Relaxed structures from a DFT study of these cases:
- Al on In's site with added H near the interface of amorphous HfO2 on amorphous In3GaZn2O8
- Al on In's site near the interface of amorphous HfO2 on amorphous In3GaZn2O8

They can include metastable forms and reference structures, such as a clean host or a free molecule. Learned potentials proposed many of the starting structures, and made any amorphous part.

A periodic cell (AlGa10Hf40In29O160Zn20, charge +2), relaxed in HSE06:
260
Lattice="11 0 0 0 11 0 0 0 26.6804" pbc="T T T"
O 4.328 5.777 0.335
In 1.702 9.234 0.254
O 5.023 0.041 0.52
Ga 0.818 4.08 0.747
O 3.464 8.288 0.719
O 10.499 5.403 0.931
In 9.634 1.826 0.952
Zn 5.059 1.901 1.081
O 0.39 7.797 1.123
O 7.016 5.32 1.432
Zn 6.89 7.401 1.408
O 7.406 9.675 1.461
O 8.842 7.366 1.561
In 9.585 9.411 1.788
In 1.903 0.952 1.869
O 0.587 2.591 1.91
In 4.846 9.531 1.942
O 0.673 10.235 1.879
O 1.926 5.075 1.964
In 3.646 6.542 2.11
Zn 7.199 0.446 2.239
O 3.543 2.173 2.393
Zn 5.903 4.15 2.43
In 8.88 5.299 2.358
Ga 0.715 6.467 2.399
O 9.21 0.424 2.487
O 6.416 2.304 2.511
O 9.152 3.236 2.777
O 5.375 7.645 2.761
O 3.098 10.431 2.893
Zn 3.002 3.826 3.235
O 2.096 7.371 3.278
O 4.584 5.055 3.457
O 5.758 10.733 3.528
In 1.499 9.277 3.643
O 10.482 5.995 3.67
Zn 4.198 0.877 3.794
O 10.229 9.123 3.891
Zn 7.737 2.466 3.961
In 10.97 3.378 3.985
O 0.587 1.32 4.335
O 7.888 5.68 4.255
In 9.905 0.128 4.535
In 5.778 6.611 4.639
O 1.835 3.977 4.743
In 9.241 7.421 4.702
O 7.283 8.131 4.925
O 7.99 0.725 4.961
In 6.611 9.979 5.285
O 3.448 1.37 5.455
O 9.781 3.724 5.64
O 3.816 6.94 5.64
O 7.045 3.154 5.682
O 1.819 9.397 5.691
Ga 8.086 4.697 5.853
In 2.593 5.282 6.133
In 1.506 1.146 6.21
O 4.712 9.755 6.322
O 6.302 5.565 6.361
Ga 3.31 8.52 6.403
O 10.645 0.008 6.576
O 9.957 7.924 6.601
Ga 4.262 0.483 6.844
In 7.586 1.488 6.943
Zn 5.476 3.694 6.877
Zn 0.373 9.185 7.032
O 7.361 10.426 7.188
O 5.524 1.682 7.385
O 1.003 5.466 7.426
O 3.802 4.385 7.522
O 8.813 5.334 7.484
In 10.539 3.959 7.643
O 2.74 0.377 7.866
O 0.816 2.249 7.915
Ga 9.213 7.039 7.979
O 9.047 2.356 8.072
O 2.647 8.176 8.113
Zn 6.353 6.131 8.165
In 10.292 0.639 8.548
Zn 1.519 6.691 8.789
O 7.567 7.555 8.755
O 6.284 4.236 8.864
In 6.949 9.638 9.016
O 0.498 9.74 9.011
Zn 2.127 1.997 9.33
Zn 5.378 1.44 9.386
O 10.545 7.108 9.373
In 2.753 9.893 9.366
O 5.03 10.504 9.5
In 4.261 4.596 9.556
O 7.231 1.432 9.73
In 7.985 3.454 9.747
O 8.921 10.137 9.659
O 9.992 4.295 9.808
O 3.941 2.575 9.89
O 5.106 6.583 9.89
Ga 10.246 8.908 10.194
O 2.651 5.985 10.338
O 10.344 1.203 10.52
O 2.356 0.465 10.722
Ga 9.75 5.938 10.797
In 6.873 7.048 10.989
O 3.641 8.931 11.041
O 1.558 3 11.124
Al 3.795 7.197 11.136
O 6.611 9.078 11.118
In 8.396 0.662 11.224
O 7.947 5.318 11.201
O 9.057 7.703 11.233
Ga 5.083 10.091 11.457
In 10.548 3.02 11.617
Zn 0.721 0.372 11.707
O 8.487 2.749 11.799
In 3.54 1.919 11.914
O 10.826 9.583 11.916
In 1.927 4.836 11.985
O 3.903 4.085 12.113
O 5.38 0.846 12.173
O 10.835 5.313 12.171
O 5.004 6.769 12.478
O 2.3 7.476 12.509
Zn 8.019 4.253 12.943
In 8.872 8.751 13.004
O 8.018 10.669 12.97
O 10.865 1.414 13.154
Ga 4.842 5.092 13.286
O 2.222 6.418 13.503
In 0.925 8.87 13.516
O 5.085 9.81 13.544
O 2.613 0.986 13.58
O 6.329 4.179 13.755
O 1.19 3.96 13.891
O 7.528 7.519 13.905
O 10.412 7.548 13.947
Zn 5.694 8.005 13.931
Hf 6.308 0.365 14.195
O 9.3 4.466 14.385
Hf 10.972 5.648 14.376
Zn 3.417 10.396 14.454
Hf 1.217 2.148 14.597
Zn 9.838 0.563 14.746
O 2.4 8.689 14.913
O 5.228 1.905 15.045
O 4.27 5.248 15.045
O 0.317 10.262 15.114
O 8.034 0.367 15.367
Zn 8.208 6.715 15.517
Hf 3.158 6.918 15.577
O 10.52 2.228 15.696
O 4.928 7.908 15.697
Hf 5.846 3.87 15.751
O 1.435 5.872 15.897
O 5.707 10.675 16.068
O 2.454 2.446 16.182
O 9.946 5.908 16.225
O 7.523 2.769 16.309
O 2.951 10.828 16.319
Hf 9.306 3.782 16.411
O 6.921 5.438 16.367
Hf 4.322 1.222 16.827
Hf 1.369 9.592 16.781
O 7.661 7.934 17.01
Hf 5.82 8.907 17.214
Hf 7.807 0.901 17.303
O 4.697 3.349 17.309
O 2.513 7.828 17.388
O 10.792 8.21 17.436
O 0.101 4.065 17.582
O 9.5 10.661 17.634
Hf 0.532 6.306 17.695
Hf 1.988 3.28 17.912
O 9.23 2.05 18.23
O 8.628 4.605 18.159
O 5.947 1.24 18.263
Hf 7.086 5.982 18.339
Hf 9.027 8.792 18.343
O 5.32 7.366 18.428
O 4.494 9.871 18.509
O 7.221 10.024 18.474
O 1.257 10.63 18.493
O 3.35 1.868 18.65
O 2.131 5.146 18.701
O 0.879 2.097 19.116
Hf 10.466 0.535 19.248
O 5.979 4.774 19.304
Hf 5.241 2.965 19.442
Hf 3.626 8.127 19.436
Hf 10.01 3.649 19.453
O 10.65 5.831 19.525
O 8.344 7.168 19.475
O 1.5 7.7 19.808
O 9.997 9.486 19.995
Hf 5.881 10.682 20.021
Hf 2.485 0.666 20.092
O 6.822 2.403 20.491
O 3.625 6.504 20.637
O 4.506 1.02 20.698
O 9.809 1.926 20.7
O 8.666 4.495 20.705
Hf 1.519 5.764 20.66
O 2.709 9.71 20.747
O 5.056 9.016 20.903
O 0.626 0.175 21.006
O 0.462 3.969 21.028
O 4.313 3.668 21.146
Hf 9.275 6.329 21.163
Hf 0.695 9.063 21.21
O 7.321 10.611 21.348
O 2.29 1.919 21.704
O 0.086 6.957 21.889
Hf 7.46 3.467 21.992
Hf 0.304 2.131 22.082
O 8.022 7.606 22.09
Hf 4.389 5.479 22.24
O 6.403 5.198 22.39
O 2.249 5.63 22.542
Hf 3.89 9.138 22.611
Hf 4.14 2.143 22.655
Hf 8.198 9.52 22.662
O 1.952 8.553 22.826
O 10.211 9.389 22.799
O 4.203 0.035 23.111
O 8.848 5.358 23.064
O 6.179 2.346 23.248
O 8.874 2.616 23.268
O 4.782 7.364 23.261
O 4.025 4.039 23.636
O 0.587 0.674 23.713
O 0.409 3.245 23.808
Hf 7.251 6.583 23.801
Hf 1.337 6.86 23.835
O 8.605 10.912 24.244
O 7.269 8.641 24.258
Hf 9.704 4.214 24.547
O 3.195 1.821 24.553
Hf 7.523 1.702 24.676
Hf 10.501 10.25 24.689
O 3.742 9.202 24.84
O 6.13 0.193 24.937
O 10.925 5.904 24.916
O 5.745 5.809 25.002
O 2.802 6.305 25.048
Hf 1.156 1.909 25.248
O 0.576 8.502 25.237
Hf 4.12 0.12 25.258
O 8.026 3.51 25.476
O 8.409 6.247 25.475
Hf 3.839 4.343 25.606
Hf 4.481 7.394 25.594
Hf 7.291 9.892 26.064
O 10.833 0.585 26.183
O 10.584 3.136 26.204
O 9.291 9.157 26.213
O 2.156 3.506 26.283
Zn 6.759 4.695 26.306
O 5.27 3.199 26.383
Hf 10.017 7.115 26.364
O 2.361 0.283 26.482
O 7.939 0.969 26.635
O 6.031 8.313 26.551

A periodic cell (AlGa10Hf40In29O160Zn20, charge +2), relaxed in HSE06:
260
Lattice="11 0 0 0 11 0 0 0 26.6804" pbc="T T T"
O 4.329 5.776 0.323
In 1.704 9.231 0.252
O 5.027 0.038 0.52
Ga 0.82 4.074 0.748
O 3.467 8.284 0.714
O 10.501 5.396 0.928
In 9.637 1.817 0.954
Zn 5.058 1.897 1.081
O 0.396 7.789 1.121
O 7.018 5.314 1.428
Zn 6.893 7.396 1.404
O 7.408 9.667 1.459
O 8.846 7.358 1.562
In 9.587 9.403 1.788
In 1.906 0.941 1.866
O 0.59 2.582 1.914
In 4.846 9.522 1.938
O 0.676 10.226 1.881
O 1.928 5.067 1.964
In 3.647 6.534 2.1
Zn 7.197 0.434 2.237
O 3.545 2.162 2.399
Zn 5.911 4.138 2.424
In 8.883 5.284 2.352
Ga 0.717 6.459 2.398
O 9.209 0.414 2.492
O 6.417 2.291 2.516
O 9.151 3.22 2.779
O 5.375 7.636 2.758
O 3.098 10.42 2.895
Zn 3.002 3.82 3.234
O 2.101 7.361 3.274
O 4.587 5.043 3.445
O 5.756 10.718 3.532
In 1.503 9.265 3.649
O 10.484 5.98 3.668
Zn 4.197 0.864 3.799
O 10.232 9.105 3.892
Zn 7.738 2.436 3.966
In 10.973 3.359 3.984
O 7.888 5.654 4.248
O 0.58 1.3 4.347
In 9.902 0.105 4.54
In 5.773 6.587 4.629
O 1.837 3.961 4.745
In 9.241 7.399 4.698
O 7.281 8.102 4.931
O 7.986 0.689 4.971
In 6.604 9.95 5.287
O 3.437 1.34 5.463
O 9.781 3.703 5.638
O 7.044 3.114 5.691
O 3.814 6.911 5.652
O 1.821 9.361 5.703
Ga 8.077 4.667 5.843
In 2.594 5.256 6.145
In 1.499 1.117 6.22
O 6.289 5.518 6.337
O 4.709 9.723 6.324
Ga 3.312 8.489 6.42
O 9.964 7.898 6.596
O 10.643 10.974 6.585
Ga 4.242 0.443 6.85
Zn 5.468 3.648 6.881
In 7.572 1.444 6.955
Zn 0.374 9.157 7.037
O 7.349 10.382 7.201
O 5.51 1.631 7.395
O 1.01 5.446 7.443
O 3.792 4.346 7.537
O 8.799 5.317 7.471
In 10.538 3.934 7.633
O 2.726 0.329 7.883
O 0.812 2.22 7.92
Ga 9.218 7.018 7.972
O 9.047 2.309 8.065
Zn 6.376 6.091 8.13
O 2.675 8.15 8.144
In 10.294 0.602 8.555
O 6.282 4.179 8.841
Zn 1.521 6.681 8.799
O 7.577 7.532 8.753
In 6.944 9.617 9.037
O 0.498 9.693 9.03
Zn 2.112 1.962 9.341
Zn 5.361 1.363 9.399
O 10.543 7.073 9.377
In 2.738 9.853 9.415
O 4.981 10.424 9.547
In 4.275 4.53 9.563
O 7.221 1.356 9.697
In 7.98 3.403 9.719
O 8.924 10.099 9.684
O 9.993 4.248 9.755
O 5.147 6.543 9.763
O 3.935 2.517 9.874
Ga 10.252 8.873 10.227
O 2.648 6.067 10.4
O 10.366 1.165 10.526
O 2.346 0.437 10.751
Ga 9.735 5.879 10.756
In 6.916 7.008 10.959
Al 3.964 7.145 10.993
O 1.584 3.039 11.126
O 7.941 5.258 11.139
O 6.591 9.039 11.131
In 8.402 0.647 11.211
O 9.06 7.659 11.237
O 3.581 8.831 11.159
Ga 5.05 10.055 11.503
In 10.56 3.005 11.579
Zn 0.719 0.333 11.754
O 8.485 2.716 11.76
In 3.529 1.938 11.909
O 3.917 4.116 12.035
In 1.914 4.902 12.009
O 10.82 9.553 11.955
O 5.353 0.841 12.161
O 10.723 5.186 12.152
O 5.142 6.725 12.344
Zn 8.024 4.22 12.914
In 8.707 8.752 12.961
O 7.959 10.683 12.952
O 1.419 6.888 13.093
O 10.882 1.443 13.166
Ga 4.87 5.09 13.235
O 2.807 6.62 13.386
O 5.05 9.825 13.543
O 2.605 1.058 13.595
O 6.324 4.125 13.714
In 0.705 8.868 13.695
O 7.416 7.467 13.847
O 1.233 4.08 13.895
Zn 5.615 7.997 13.874
O 10.112 7.595 14.074
Hf 6.289 0.387 14.193
Hf 10.89 5.709 14.345
O 9.252 4.48 14.386
Zn 3.358 10.43 14.431
Hf 1.227 2.251 14.583
Zn 9.848 0.626 14.781
O 2.365 8.741 14.883
O 5.214 1.923 15.034
O 4.336 5.288 15.012
O 0.272 10.298 15.206
O 8.035 0.395 15.35
Zn 8.207 6.77 15.467
Hf 3.189 6.955 15.528
O 10.534 2.293 15.68
Hf 5.858 3.89 15.728
O 4.93 7.961 15.674
O 1.4 6.012 15.798
O 5.72 10.704 16.071
O 2.452 2.488 16.18
O 9.933 5.907 16.24
O 7.519 2.776 16.309
O 6.962 5.44 16.346
O 2.957 10.859 16.321
Hf 9.287 3.816 16.412
Hf 4.333 1.245 16.825
Hf 1.399 9.613 16.819
O 7.668 7.956 16.99
Hf 5.828 8.929 17.206
Hf 7.808 0.914 17.297
O 4.717 3.364 17.293
O 2.537 7.873 17.381
O 10.801 8.223 17.441
O 0.112 4.088 17.568
O 9.498 10.679 17.64
Hf 0.529 6.312 17.655
Hf 1.99 3.294 17.92
O 9.236 2.066 18.224
O 8.628 4.615 18.173
O 5.954 1.254 18.266
Hf 7.093 6 18.316
Hf 9.036 8.804 18.335
O 5.328 7.38 18.406
O 4.501 9.887 18.507
O 7.223 10.034 18.47
O 1.268 10.648 18.519
O 3.358 1.889 18.652
O 2.136 5.177 18.662
O 0.877 2.112 19.114
Hf 10.463 0.551 19.256
O 5.985 4.796 19.29
Hf 5.256 2.986 19.435
Hf 10.02 3.664 19.446
Hf 3.634 8.141 19.423
O 10.659 5.854 19.51
O 8.345 7.182 19.463
O 1.516 7.728 19.813
O 10.002 9.499 19.993
Hf 5.886 10.693 20.019
Hf 2.493 0.683 20.097
O 6.832 2.425 20.49
Hf 1.525 5.787 20.641
O 3.635 6.508 20.616
O 4.514 1.032 20.7
O 9.812 1.944 20.7
O 8.684 4.505 20.709
O 2.719 9.731 20.754
O 5.064 9.025 20.899
O 0.628 0.194 21.013
O 0.478 3.985 21.014
O 4.319 3.678 21.137
Hf 9.282 6.342 21.149
Hf 0.703 9.081 21.209
O 7.328 10.623 21.346
O 2.297 1.935 21.708
O 0.092 6.968 21.881
Hf 7.474 3.479 21.994
Hf 0.31 2.15 22.081
O 8.028 7.613 22.084
Hf 4.393 5.489 22.226
O 6.409 5.205 22.384
O 2.256 5.644 22.525
Hf 3.895 9.148 22.606
Hf 4.151 2.154 22.652
Hf 8.203 9.525 22.658
O 1.957 8.563 22.825
O 10.215 9.396 22.797
O 4.208 0.045 23.111
O 8.854 5.362 23.062
O 6.189 2.354 23.247
O 8.885 2.621 23.271
O 4.784 7.37 23.254
O 4.029 4.048 23.627
O 0.589 0.682 23.713
O 0.418 3.256 23.809
Hf 7.26 6.585 23.796
Hf 1.341 6.865 23.825
O 8.61 10.914 24.243
O 7.276 8.643 24.255
Hf 9.707 4.22 24.55
O 3.204 1.832 24.556
Hf 7.531 1.704 24.674
Hf 10.506 10.254 24.687
O 3.75 9.207 24.836
O 6.135 0.196 24.937
O 10.932 5.909 24.913
O 5.753 5.812 24.995
O 2.805 6.306 25.038
Hf 1.16 1.912 25.247
O 0.581 8.505 25.235
Hf 4.126 0.125 25.255
O 8.029 3.511 25.477
O 8.417 6.243 25.472
Hf 3.839 4.34 25.598
Hf 4.485 7.394 25.583
Hf 7.295 9.89 26.061
O 10.84 0.583 26.185
O 10.586 3.131 26.205
O 9.295 9.155 26.212
O 2.158 3.507 26.284
Zn 6.757 4.695 26.301
O 5.269 3.199 26.386
Hf 10.022 7.114 26.361
O 2.365 0.283 26.481
O 6.034 8.311 26.547
O 7.943 0.966 26.636

A periodic cell (AlGa10Hf40In29O160Zn20, charge +1, net moment 1 μB), relaxed in HSE06:
260
Lattice="11 0 0 0 11 0 0 0 26.6804" pbc="T T T"
O 4.351 5.783 0.336
In 1.721 9.239 0.254
O 5.043 0.032 0.523
Ga 0.839 4.078 0.75
O 3.482 8.291 0.727
O 10.524 5.405 0.933
In 9.651 1.823 0.952
Zn 5.086 1.889 1.088
O 0.408 7.8 1.123
O 7.044 5.321 1.44
Zn 6.915 7.406 1.415
O 7.429 9.674 1.47
O 8.866 7.367 1.574
In 9.618 9.408 1.794
In 1.931 0.944 1.894
O 0.62 2.588 1.918
O 0.71 10.226 1.896
O 1.953 5.074 1.961
In 4.868 9.529 1.952
In 3.675 6.541 2.114
Zn 7.229 0.432 2.269
O 3.579 2.158 2.418
Zn 5.935 4.14 2.429
In 8.911 5.293 2.363
Ga 0.742 6.467 2.395
O 9.246 0.419 2.489
O 6.454 2.297 2.512
O 9.19 3.229 2.779
O 5.398 7.641 2.769
O 3.128 10.423 2.921
Zn 3.034 3.827 3.231
O 2.124 7.365 3.276
O 4.619 5.048 3.454
O 5.783 10.725 3.546
O 10.512 5.996 3.669
In 1.538 9.266 3.676
Zn 4.221 0.864 3.834
O 10.269 9.118 3.901
Zn 7.778 2.459 3.959
In 0.015 3.356 3.993
O 0.651 1.297 4.347
O 7.926 5.661 4.26
In 9.951 0.125 4.542
O 1.873 3.975 4.738
In 5.81 6.595 4.65
In 9.269 7.412 4.701
O 8.029 0.712 4.949
O 7.312 8.121 4.903
In 6.643 9.964 5.301
O 3.495 1.322 5.513
O 9.836 3.705 5.649
O 7.101 3.135 5.683
O 3.854 6.915 5.658
O 1.863 9.34 5.732
Ga 8.139 4.683 5.862
In 1.554 1.111 6.25
In 2.633 5.256 6.153
O 6.358 5.55 6.365
O 4.762 9.717 6.357
Ga 3.36 8.482 6.465
O 10.68 0.003 6.579
O 9.983 7.899 6.595
Ga 4.307 0.435 6.917
In 7.651 1.463 6.941
Zn 5.54 3.651 6.853
Zn 0.378 9.169 7.026
O 7.446 10.399 7.181
O 5.594 1.634 7.4
O 3.856 4.295 7.477
O 8.865 5.31 7.488
O 1.057 5.449 7.454
In 10.596 3.937 7.669
O 2.777 0.301 7.916
O 0.877 2.221 7.941
Ga 9.266 7.013 7.989
O 9.105 2.33 8.071
Zn 6.401 6.104 8.174
O 2.764 8.102 8.19
In 10.339 0.62 8.579
O 6.342 4.169 8.847
O 7.63 7.544 8.756
Zn 1.575 6.637 8.873
In 7.04 9.633 9.027
O 0.523 9.71 8.98
Zn 5.481 1.43 9.416
Zn 2.145 1.937 9.404
O 10.591 7.08 9.374
In 2.717 9.816 9.44
In 4.32 4.477 9.512
O 5.154 10.503 9.53
O 8.995 10.13 9.679
O 7.33 1.405 9.778
In 8.052 3.428 9.772
O 10.042 4.27 9.812
O 5.202 6.551 9.8
O 3.993 2.482 9.917
Ga 10.301 8.879 10.207
O 2.786 5.734 10.294
O 10.441 1.19 10.545
O 2.386 0.38 10.784
Ga 9.79 5.904 10.804
Al 3.843 7.132 10.896
In 6.929 7.06 11
O 3.936 8.909 10.995
O 2.112 7.929 11.141
O 6.74 9.09 11.15
O 1.635 2.974 11.153
O 7.966 5.303 11.178
In 8.512 0.661 11.285
O 9.113 7.667 11.251
Ga 5.261 10.16 11.493
In 10.642 3.011 11.697
Zn 0.762 0.295 11.816
O 8.565 2.76 11.825
O 10.856 9.517 11.947
In 3.558 1.9 11.964
In 2.014 4.799 12.106
O 5.465 0.9 12.212
O 3.958 4.007 12.189
O 10.888 5.299 12.167
O 4.932 6.767 12.406
Zn 8.052 4.265 12.941
In 1.195 8.245 12.99
In 8.986 8.741 13.041
O 8.084 10.67 13.025
O 10.799 1.365 13.152
Ga 4.883 5.112 13.267
O 5.102 9.828 13.526
O 2.601 0.961 13.575
O 2.076 6.375 13.574
O 6.364 4.208 13.764
O 1.087 3.799 13.89
O 7.537 7.545 13.876
Zn 5.691 8.004 13.894
O 10.491 7.528 13.962
Hf 6.303 0.383 14.221
O 9.241 4.609 14.413
Hf 0.058 5.586 14.421
Zn 3.35 10.344 14.4
Zn 9.722 0.662 14.72
Hf 1.132 1.941 14.709
O 2.224 8.736 14.72
O 4.29 5.294 15.021
O 5.218 1.929 15.052
O 7.995 0.39 15.409
Hf 3.059 6.912 15.448
O 0.435 10.883 15.387
Zn 8.255 6.706 15.469
O 4.83 7.952 15.632
O 10.377 2.373 15.677
Hf 5.829 3.894 15.747
O 1.486 5.738 16.003
O 5.697 10.694 16.076
O 2.429 2.394 16.21
O 9.999 5.96 16.264
O 3.032 10.751 16.317
O 7.486 2.796 16.351
Hf 9.247 3.879 16.424
O 6.97 5.432 16.357
Hf 1.319 9.716 16.718
Hf 4.297 1.234 16.817
O 7.627 7.941 16.983
Hf 5.772 8.902 17.162
Hf 7.782 0.939 17.338
O 4.676 3.379 17.304
O 2.44 7.81 17.299
O 10.765 8.285 17.398
O 0.066 4.075 17.627
Hf 0.582 6.405 17.716
O 9.456 10.688 17.67
Hf 1.95 3.314 17.905
O 8.6 4.633 18.215
O 5.913 1.253 18.273
O 9.195 2.059 18.294
Hf 7.066 6.006 18.326
Hf 8.995 8.81 18.323
O 5.279 7.363 18.388
O 4.473 9.858 18.506
O 7.179 10.02 18.462
O 1.251 10.662 18.496
O 3.332 1.899 18.656
O 2.138 5.142 18.758
O 0.866 2.117 19.136
Hf 10.449 0.55 19.26
O 5.954 4.801 19.302
Hf 5.218 2.988 19.428
Hf 3.599 8.125 19.394
Hf 10.005 3.663 19.46
O 10.648 5.859 19.534
O 8.319 7.188 19.47
O 1.477 7.697 19.756
O 9.987 9.478 19.992
Hf 5.858 10.668 20.003
Hf 2.472 0.676 20.078
O 6.804 2.431 20.487
O 4.495 1.019 20.696
O 9.803 1.932 20.732
O 8.676 4.512 20.742
Hf 1.506 5.764 20.668
O 3.609 6.546 20.662
O 2.694 9.705 20.729
O 5.044 9.006 20.89
O 0.62 0.178 21.013
O 0.454 3.983 21.051
Hf 9.272 6.352 21.147
O 4.306 3.678 21.152
Hf 0.686 9.067 21.19
O 7.3 10.612 21.341
O 2.291 1.921 21.707
O 0.086 6.976 21.892
Hf 7.452 3.472 21.987
Hf 0.308 2.14 22.084
O 8.015 7.622 22.09
Hf 4.387 5.485 22.235
O 6.405 5.207 22.394
Hf 4.141 2.14 22.646
O 2.249 5.628 22.555
Hf 3.886 9.132 22.59
Hf 8.194 9.535 22.657
O 1.949 8.558 22.818
O 10.208 9.404 22.796
O 4.208 0.026 23.108
O 8.86 5.39 23.087
O 6.179 2.348 23.256
O 8.868 2.633 23.279
O 4.784 7.372 23.27
O 4.032 4.042 23.64
O 0.596 0.677 23.721
O 0.411 3.245 23.82
Hf 7.262 6.593 23.802
Hf 1.345 6.868 23.835
O 8.61 10.925 24.245
O 7.28 8.653 24.264
O 3.202 1.814 24.549
Hf 9.71 4.22 24.546
Hf 7.528 1.714 24.681
Hf 10.506 10.254 24.684
O 3.736 9.203 24.847
O 6.137 0.198 24.941
O 10.933 5.911 24.92
O 5.756 5.812 25.002
O 2.81 6.314 25.059
O 0.585 8.51 25.24
Hf 4.13 0.117 25.254
Hf 1.168 1.909 25.254
O 8.041 3.515 25.494
O 8.411 6.263 25.494
Hf 3.858 4.349 25.607
Hf 4.492 7.401 25.593
Hf 7.302 9.9 26.072
O 10.848 0.581 26.189
O 10.599 3.137 26.215
O 9.302 9.161 26.218
O 2.174 3.509 26.281
Zn 6.776 4.713 26.31
O 5.282 3.202 26.397
Hf 10.029 7.119 26.366
O 2.38 0.291 26.497
O 7.952 0.971 26.639
O 6.045 8.316 26.559
